Relaxed crystal structures

CoWO3(BO3) (C2/m), relaxed in r2SCAN+U:
{"group": "C2/m", "cell": {"a": 8.585, "b": 5.39, "c": 10.322, "beta": 95.54}, "sites": [["Co", "4i", 0.2135, 0, 0.051], ["W", "4i", 0.091, 0, 0.7594], ["B", "4i", 0.4486, 0, 0.67], ["O", "4i", 0.1118, 0, 0.1909], ["O", "4i", 0.2974, 0, 0.6993], ["O", "8j", 0.0295, 0.2813, 0.6559], ["O", "8j", 0.1478, 0.2217, 0.9037]]}

CoWO3(BO3) (Pna21), relaxed in r2SCAN+U:
{"group": "Pna2_1", "cell": {"a": 8.753, "b": 4.639, "c": 8.276}, "sites": [["Co", "4a", 0.1283, 0.8944, 0.078], ["W", "4a", 0.1446, 0.8876, 0.4195], ["B", "4a", 0.9451, 0.397, 0.2456], ["O", "4a", 0.0157, 0.6871, 0.2458], ["O", "4a", 0.767, 0.4494, 0.2447], ["O", "4a", 0.9911, 0.2311, 0.0973], ["O", "4a", 0.9892, 0.2274, 0.3896], ["O", "4a", 0.2488, 0.5873, 0.0606], ["O", "4a", 0.2527, 0.5693, 0.4295]]}

CoWO3(BO3) (P1), relaxed in r2SCAN+U:
{"group": "P1", "cell": {"a": 4.679, "b": 4.692, "c": 5.427, "alpha": 64.79, "beta": 65.32, "gamma": 60.48}, "sites": [["Co", "1a", 0, 0, 0], ["W", "1a", 0.4874, 0.4964, 0.5437], ["B", "1a", 0.2555, 0.2588, 0.2442], ["O", "1a", 0.117, 0.4076, 0.7384], ["O", "1a", 0.2638, 0.9584, 0.2444], ["O", "1a", 0.4145, 0.7645, 0.7318], ["O", "1a", 0.5441, 0.2723, 0.2435], ["O", "1a", 0.7667, 0.1152, 0.7375], ["O", "1a", 0.957, 0.5487, 0.2444]]}

CoWO3(BO3) (P-3), relaxed in r2SCAN+U:
{"group": "P-3", "cell": {"a": 4.763, "c": 9.309}, "sites": [["Co", "2d", "1/3", "2/3", -0.0019], ["W", "2c", 0, 0, 0.2315], ["B", "2d", "2/3", "1/3", 0.3555], ["O", "6g", 0.3315, 0.9973, 0.1114], ["O", "6g", 0.3551, 0.2741, 0.3515]]}

CoWO3(BO3) (P1), relaxed in r2SCAN+U:
{"group": "P1", "cell": {"a": 4.694, "b": 4.697, "c": 18.993, "alpha": 83.93, "beta": 83.69, "gamma": 60.82}, "sites": [["Co", "1a", 0, 0, 0], ["Co", "1a", 0.1314, 0.128, 0.6279], ["Co", "1a", 0.3699, 0.3781, 0.8785], ["Co", "1a", 0.7498, 0.7532, 0.7532], ["W", "1a", 0.253, 0.2466, 0.2365], ["W", "1a", 0.5096, 0.5029, 0.4878], ["W", "1a", 0.6178, 0.6251, 0.1119], ["W", "1a", 0.8824, 0.8709, 0.3611], ["B", "1a", 0.0712, 0.0574, 0.8125], ["B", "1a", 0.4313, 0.4541, 0.6877], ["B", "1a", 0.6741, 0.7007, 0.9368], ["B", "1a", 0.8245, 0.8102, 0.563], ["O", "1a", 0.0725, 0.3511, 0.8138], ["O", "1a", 0.1212, 0.5226, 0.5619], ["O", "1a", 0.1401, 0.7438, 0.6871], ["O", "1a", 0.1926, 0.8214, 0.4394], ["O", "1a", 0.2101, 0.5453, 0.3151], ["O", "1a", 0.2961, 0.9153, 0.1901], ["O", "1a", 0.2987, 0.6507, 0.0657], ["O", "1a", 0.3608, 0.7667, 0.8123], ["O", "1a", 0.3833, 0.9913, 0.9373], ["O", "1a", 0.4267, 0.1605, 0.6856], ["O", "1a", 0.5351, 0.7994, 0.5621], ["O", "1a", 0.5563, 0.9139, 0.3145], ["O", "1a", 0.5587, 0.1754, 0.4396], ["O", "1a", 0.582, 0.286, 0.1905], ["O", "1a", 0.6561, 0.9505, 0.066], ["O", "1a", 0.6671, 0.4086, 0.9355], ["O", "1a", 0.7259, 0.4536, 0.6892], ["O", "1a", 0.777, 0.0539, 0.8105], ["O", "1a", 0.8182, 0.1098, 0.5634], ["O", "1a", 0.8339, 0.5459, 0.439], ["O", "1a", 0.9285, 0.1971, 0.3155], ["O", "1a", 0.9296, 0.5691, 0.1906], ["O", "1a", 0.9524, 0.2972, 0.064], ["O", "1a", 0.9681, 0.7002, 0.938]]}

CoWO3(BO3) (P-1), relaxed in r2SCAN+U:
{"group": "P-1", "cell": {"a": 4.971, "b": 6.022, "c": 6.81, "alpha": 78.15, "beta": 98.52, "gamma": 90.69}, "sites": [["Co", "1a", 0, 0, 0], ["Co", "1c", 0, 0.5, 0], ["W", "2i", 0.2437, 0.6674, 0.4632], ["B", "2i", 0.5313, 0.2306, 0.1242], ["O", "2i", 0.075, 0.9056, 0.2929], ["O", "2i", 0.0253, 0.4528, 0.3343], ["O", "2i", 0.54, 0.6391, 0.3517], ["O", "2i", 0.5864, 0.1898, 0.3303], ["O", "2i", 0.2666, 0.2563, 0.0282], ["O", "2i", 0.7437, 0.2471, 0.0155]]}

CoWO3(BO3) (P21/m), relaxed in r2SCAN+U:
{"group": "P2_1/m", "cell": {"a": 5.14, "b": 6.013, "c": 8.589, "beta": 106.87}, "sites": [["Co", "2a", 0, 0, 0], ["W", "2e", 0.3138, 0.25, 0.3224], ["B", "2e", 0.5503, 0.25, 0.0818], ["O", "4f", 0.1171, 0.0107, 0.2365], ["O", "2e", 0.6291, 0.25, 0.2522], ["O", "2e", 0.3889, 0.25, 0.5302], ["O", "2e", 0.2728, 0.25, 0.0061], ["O", "2e", 0.7381, 0.25, -0.001]]}

CoWO3(BO3) (P321), relaxed in r2SCAN+U:
{"group": "P321", "cell": {"a": 4.725, "c": 18.969}, "sites": [["Co", "2c", 0, 0, 0.1742], ["Co", "2d", "1/3", "2/3", 0.1729], ["W", "2d", "2/3", "1/3", 0.061], ["W", "2d", "2/3", "1/3", 0.288], ["B", "2c", 0, 0, 0.3498], ["B", "2d", "1/3", "2/3", 0.4999], ["O", "3e", 0.3685, 0, 0], ["O", "6g", 0.0023, 0.6705, 0.1184], ["O", "6g", 0.0003, 0.3348, 0.2287], ["O", "6g", 0.7442, 0.0566, 0.3475], ["O", "3f", 0.4355, 0, 0.5]]}

CoWO3(BO3) (P-3), relaxed in r2SCAN+U:
{"group": "P-3", "cell": {"a": 4.784, "c": 18.515}, "sites": [["Co", "2d", "1/3", "2/3", 0.1135], ["Co", "2d", "2/3", "1/3", 0.1145], ["W", "1a", 0, 0, 0], ["W", "2c", 0, 0, 0.2302], ["W", "1b", 0, 0, 0.5], ["B", "2d", "2/3", "1/3", 0.2921], ["B", "2d", "1/3", "2/3", 0.4381], ["O", "6g", 0.3337, 0.3323, 0.0587], ["O", "6g", 0.331, 0.9979, 0.1698], ["O", "6g", 0.3553, 0.272, 0.2903], ["O", "6g", 0.6438, 0.728, 0.44]]}

CoWO3(BO3) (C2), relaxed in r2SCAN+U:
{"group": "C2", "cell": {"a": 8.292, "b": 4.782, "c": 37.72, "beta": 89.05}, "sites": [["Co", "4c", -0.0066, -0.0001, 0.0864], ["Co", "4c", 0.3267, -0.0001, 0.0864], ["Co", "4c", -0.0195, 0, 0.2591], ["Co", "4c", 0.1472, 0.5, 0.2593], ["W", "4c", 0.1642, 0.5, 0.0305], ["W", "4c", 0.1558, 0.4999, 0.1424], ["W", "4c", 0.3181, -0.0002, 0.2033], ["W", "4c", 0.3092, 0.0004, 0.3162], ["B", "4c", 0.1395, 0.5, 0.3469], ["B", "4c", 0.8849, 0.0364, 0.4755], ["B", "4c", 0.7389, 0.2869, 0.4323], ["B", "4c", 0.7138, 0.7937, 0.4365], ["O", "2a", 0, 0.3731, 0], ["O", "4c", 0.1867, 0.8131, 0], ["O", "4c", 0.3297, 0.6669, 0.0591], ["O", "4c", 0.1619, 0.1648, 0.0591], ["O", "4c", -0.0052, 0.6677, 0.0591], ["O", "4c", 0.1578, 0.835, 0.1138], ["O", "4c", 0.3256, 0.3329, 0.1138], ["O", "4c", -0.0093, 0.3322, 0.1138], ["O", "4c", -0.0131, 0.6267, 0.1728], ["O", "4c", 0.8003, 0.1868, 0.1728], ["O", "4c", 0.1738, 0.1867, 0.1728], ["O", "4c", 0.316, 0.3357, 0.2318], ["O", "4c", 0.4838, 0.832, 0.2318], ["O", "4c", 0.1481, 0.8323, 0.2318], ["O", "4c", 0.4773, 0.1662, 0.2866], ["O", "4c", 0.3126, 0.6682, 0.2865], ["O", "4c", 0.1454, 0.165, 0.2865], ["O", "4c", 0.1715, 0.7804, 0.3455], ["O", "4c", 0.2642, 0.3128, 0.3458], ["O", "4c", 0.4835, 0.9077, 0.3462], ["O", "2b", 0, 0.014, 0.5], ["O", "4c", 0.8635, 0.2746, 0.456], ["O", "4c", 0.7929, 0.8057, 0.4682], ["O", "4c", 0.6748, 0.0403, 0.4196], ["O", "4c", 0.6763, 0.5389, 0.4222]]}

CoWO3(BO3) (P4/nnc), relaxed in r2SCAN+U:
{"group": "P4/nnc", "origin": 2, "cell": {"a": 11.244, "c": 7.104}, "sites": [["Co", "8f", 0, 0, 0], ["W", "8i", 0.007, 0.25, 0.25], ["B", "8h", 0.6367, 0.6367, 0.25], ["O", "8h", 0.5487, 0.5487, 0.25], ["O", "8j", 0.5975, 0.75, 0.25], ["O", "16k", 0.0809, 0.6602, 0.6012], ["O", "16k", 0.0822, 0.1474, 0.4108]]}

CoWO3(BO3) (P-1), relaxed in r2SCAN+U:
{"group": "P-1", "cell": {"a": 4.768, "b": 4.767, "c": 9.469, "alpha": 99.57, "beta": 86.18, "gamma": 120.01}, "sites": [["Co", "2i", 0.3331, 0.6659, 0.9981], ["W", "2i", 1.0096, 0.0797, 0.2306], ["B", "2i", 0.6825, 0.4567, 0.3551], ["O", "2i", 0.3367, 0.0369, 0.1113], ["O", "2i", 0.0077, 0.3726, 0.1109], ["O", "2i", 0.6699, 0.7073, 0.1109], ["O", "2i", 0.3698, 0.3946, 0.3523], ["O", "2i", 0.7444, 0.2052, 0.3507], ["O", "2i", 0.9326, 0.7665, 0.3491]]}

CoWO3(BO3) (P212121), relaxed in r2SCAN+U:
{"group": "P2_12_12_1", "cell": {"a": 4.092, "b": 5.305, "c": 18.723}, "sites": [["Co", "4a", 0.0033, 0.1475, 0.0547], ["W", "4a", 0.0806, 0.6781, 0.1836], ["B", "4a", 0.0596, 0.1134, 0.4841], ["O", "4a", 0.0049, 0.5236, 0.0906], ["O", "4a", 0.006, 0.8708, 0.2684], ["O", "4a", 0.0043, 0.8269, 0.8154], ["O", "4a", 0.0088, 0.9835, 0.1364], ["O", "4a", 0.0195, 0.386, 0.9723], ["O", "4a", 0.0934, 0.846, 0.9948]]}
